Relaxed point defects in Hg2ZnSe3 (Cc)

Each is one defect in a periodic cell, named by the atoms that it adds and removes. Nearby atoms may have rearranged, and its site needn't be the most stable one. Unless it was free, the lattice is the bulk crystal's, which may come from another functional.

One interstitial H atom (HHg16Se24Zn8, charge +1), loosely relaxed in HSE06:
49
Lattice="-6.0222 6.3553 6.8754 -6.0222 -6.3553 6.8754 8.5578 6.3553 6.8797" pbc="T T T"
Se 0.128 1.035 2.628
Hg -1.215 -1.117 3.342
Se -4.88 0.906 5.916
Se -1.064 -1.103 6.033
Se -1.608 3.316 5.951
Se -4.793 5.271 6.039
Se -4.866 -3.032 6.095
Se 2.572 5.283 6.054
H -0.25 3.357 6.54
Zn -2.528 5.411 6.902
Zn 4.89 5.364 6.875
Hg -2.433 0.911 6.953
Hg 2.003 2.963 7.024
Se -6.039 -0.895 9.334
Se -2.406 5.411 9.344
Se 4.858 5.421 9.341
Se -2.413 -3.374 9.498
Se -6.102 2.989 9.499
Se 1.211 2.996 9.503
Se 1.398 7.448 9.527
Se -2.274 1.074 9.558
Hg -7.162 -3.12 10.057
Hg -3.534 -1.146 10.237
Hg 0.103 5.292 10.229
Zn -7.27 0.999 10.328
Zn 0.061 0.97 10.314
Hg -3.595 3.261 10.271
Zn 3.719 7.349 10.335
Zn -3.579 7.352 10.303
Hg 3.743 3.244 10.352
Se -7.262 0.88 12.785
Se 0.049 0.917 12.778
Se -3.48 7.105 12.758
Se -3.669 3.295 12.929
Se 0.217 5.166 12.903
Se 0.002 9.685 12.96
Hg 2.541 1.093 13.71
Hg -8.345 3.09 13.719
Hg -1.175 3.055 13.722
Zn 2.511 5.323 13.743
Hg -0.91 7.35 13.711
Hg 2.531 9.448 13.727
Hg -4.794 1.07 13.758
Zn -4.804 5.292 13.787
Se -4.776 5.417 16.23
Se -1.17 3.003 16.377
Se -1.007 7.439 16.374
Hg -2.264 5.269 17.126
Hg -5.92 3.255 17.196

One interstitial H atom (HHg16Se24Zn8, atomic moments summing to 0.7 μB), loosely relaxed in HSE06:
49
Lattice="-6.0222 6.3553 6.8754 -6.0222 -6.3553 6.8754 8.5578 6.3553 6.8797" pbc="T T T"
Se 0.131 1.028 2.636
Hg -1.222 -1.119 3.372
Se -4.883 0.903 5.901
Se -1.577 3.305 5.946
Se -1.055 -1.098 6.039
Se -4.87 -3.035 6.084
Se -4.784 5.271 6.055
Se 2.57 5.286 6.056
H -0.225 3.372 6.561
Zn -2.507 5.414 6.886
Zn 4.897 5.361 6.863
Hg -2.452 0.905 6.957
Hg 1.994 2.964 7.023
Se -6.039 -0.894 9.323
Se -2.408 5.412 9.326
Se 4.861 5.42 9.329
Se -2.413 -3.363 9.493
Se -6.093 2.993 9.499
Se 1.198 3.006 9.503
Se 1.401 7.44 9.534
Se -2.263 1.068 9.56
Hg -7.153 -3.122 10.073
Hg -3.552 -1.134 10.257
Zn -7.259 1 10.313
Zn 0.07 0.971 10.304
Hg -3.583 3.25 10.279
Hg 3.738 3.242 10.335
Hg 0.082 5.298 10.258
Zn 3.723 7.347 10.319
Zn -3.571 7.353 10.276
Se -3.494 7.107 12.736
Se -7.258 0.887 12.77
Se 0.047 0.916 12.769
Se -3.658 3.284 12.931
Se 0.214 5.184 12.918
Se 0.001 9.682 12.956
Hg 2.52 1.092 13.725
Hg -8.355 3.098 13.717
Hg -1.157 3.066 13.728
Zn 2.515 5.32 13.734
Hg -0.96 7.359 13.727
Hg 2.528 9.443 13.732
Hg -4.806 1.062 13.774
Zn -4.788 5.282 13.774
Se -4.778 5.415 16.217
Se -1.166 3.006 16.382
Se -1.006 7.431 16.383
Hg -2.283 5.266 17.15
Hg -5.922 3.246 17.193

One interstitial H atom (HHg16Se24Zn8, charge -1), relaxed in HSE06:
49
Lattice="-6.0222 6.3553 6.8754 -6.0222 -6.3553 6.8754 8.5578 6.3553 6.8797" pbc="T T T"
Se 0.158 1.084 2.639
Hg -1.155 -1.081 3.377
Se -4.939 0.931 5.931
Se -1.202 -1.084 6.024
Se -1.366 3.342 6.025
Se -4.888 -3.056 6.111
Se -4.736 5.366 6.097
Se 2.45 5.11 6.181
Zn -6.024 -1.047 6.915
Hg -2.443 1.082 6.856
Hg -5.936 3.176 6.896
Zn 4.777 5.317 6.916
Zn -2.405 5.367 6.867
Hg 1.066 2.777 7.021
H 0.204 1.065 7.513
Se -2.367 5.417 9.328
Se -5.996 -0.903 9.374
Se 4.881 5.461 9.382
Se -2.397 -3.299 9.476
Se -6.04 3.02 9.533
Se 1.397 7.465 9.475
Se -2.281 1.1 9.555
Se 1.254 3.04 9.669
Hg -7.146 -3.092 10.263
Zn -7.229 1.011 10.331
Hg 3.813 3.25 10.331
Hg 0.131 5.327 10.278
Zn -3.501 7.38 10.262
Hg -3.492 -1.085 10.415
Zn 0.045 1.03 10.386
Hg -3.506 3.277 10.431
Zn 3.675 7.39 10.353
Se -3.375 7.283 12.682
Se -7.171 0.889 12.788
Se -0.097 0.949 12.861
Se -3.776 3.556 13.039
Se 0.234 5.223 12.969
Se 0.078 9.774 12.972
Hg -4.546 1.128 13.592
Hg -0.918 7.466 13.649
Hg 2.389 1.115 13.733
Hg -8.347 3.041 13.683
Hg -1.275 3.177 13.74
Zn -5.066 5.929 13.949
Se -1.151 3.02 16.41
Se -4.745 5.461 16.376
Se -0.956 7.448 16.362
Hg -5.906 3.246 17.179
Hg -2.224 5.284 17.185
